Relaxed crystal structures

CuHg2InSe4 (I-4), relaxed in r2SCAN+rVV10:
{"group": "I-4", "cell": {"a": 5.989, "c": 11.834}, "sites": [["Cu", "2a", 0, 0, 0], ["Hg", "2b", 0, 0, 0.5], ["Hg", "2c", 0, 0.5, 0.25], ["In", "2d", 0, 0.5, 0.75], ["Se", "8g", 0.2253, 0.2348, 0.8826]]}
